Relaxed structures: In0.875Ga0.125P/InAs0.25P0.75 on InP(001)

Each layer is strained to the substrate's lattice, and an alloy is one quasirandom cell.

A superlattice of the two layers (As6Ga3In45P42), relaxed in r2SCAN:
96
Lattice="8.3226 0 0 0 8.3226 0 0 0 35.2658" pbc="T T T"
In 4.157 0.008 0.663
Ga 4.167 4.157 0.694
In 8.314 4.188 0.717
In 0.003 8.292 0.702
P 2.091 0.009 2.15
P 6.231 0.001 2.134
P 2.188 4.151 2.067
P 6.131 4.16 2.069
In 2.101 2.099 3.608
In 6.222 2.095 3.576
In 2.108 6.224 3.567
In 6.212 6.227 3.566
P 8.319 6.232 5.004
P 4.182 2.078 5.09
P 8.302 2.087 5.055
P 4.162 6.243 5.055
In 4.185 4.18 6.527
In 8.297 4.183 6.51
In 4.182 8.302 6.535
In 8.297 8.297 6.52
P 2.077 4.161 7.934
P 2.085 -0.001 7.964
P 6.245 4.263 8.028
P 6.23 8.216 8.058
In 2.101 2.097 9.406
In 6.225 2.096 9.407
In 2.097 6.225 9.405
Ga 6.226 6.22 9.41
P 8.221 6.242 10.734
P 0.002 2.075 10.822
P 4.261 6.146 10.816
P 4.164 2.179 10.904
Ga 4.183 4.181 12.221
In 8.308 4.182 12.228
In 4.184 8.302 12.238
In 8.3 8.298 12.24
P 2.187 4.185 13.572
P 6.14 4.163 13.601
P 6.242 0 13.721
P 2.082 8.306 13.673
In 2.105 2.109 15.091
In 6.221 2.119 15.125
In 2.1 6.218 15.12
In 6.225 6.206 15.121
P 0.007 2.117 16.559
P 4.156 2.098 16.606
P 4.165 6.227 16.604
P 8.321 6.209 16.575
In 8.286 0.007 18.006
In 4.198 8.319 18.04
In 0.004 4.157 18.09
In 4.16 4.168 18.092
As 2.075 8.32 19.547
P 6.247 8.32 19.541
P 2.085 4.169 19.566
P 6.24 4.165 19.559
In 6.205 2.079 21.018
In 6.244 6.245 21.038
In 2.12 2.12 21.061
In 2.079 6.208 21.083
P 4.173 6.239 22.531
P 8.312 6.237 22.535
P 4.174 2.085 22.559
As 8.313 2.085 22.561
In 4.169 4.175 24.028
In 4.163 8.31 24.019
In 8.317 4.213 24.066
In 0 8.27 24.058
P 2.089 4.188 25.517
P 6.235 4.188 25.519
P 2.09 8.296 25.512
P 6.234 8.296 25.514
In 2.078 2.077 26.948
In 6.245 2.083 26.941
In 2.083 6.246 27.036
In 6.24 6.239 27.028
As 4.166 2.086 28.507
As 8.317 2.079 28.522
P 4.167 6.238 28.497
P 8.317 6.245 28.516
In 4.163 4.215 30.025
In 8.321 4.206 30.045
In 4.201 8.271 30.005
In 8.279 8.278 30.052
P 2.091 4.192 31.502
P 6.231 4.188 31.506
As 2.107 8.299 31.555
P 6.212 8.296 31.557
In 2.153 2.149 33.007
In 6.17 2.105 32.97
In 6.212 6.216 33.048
In 2.108 6.179 33.084
As 8.314 2.087 34.451
P 8.314 6.232 34.489
P 4.171 2.199 34.563
P 4.167 6.125 34.591
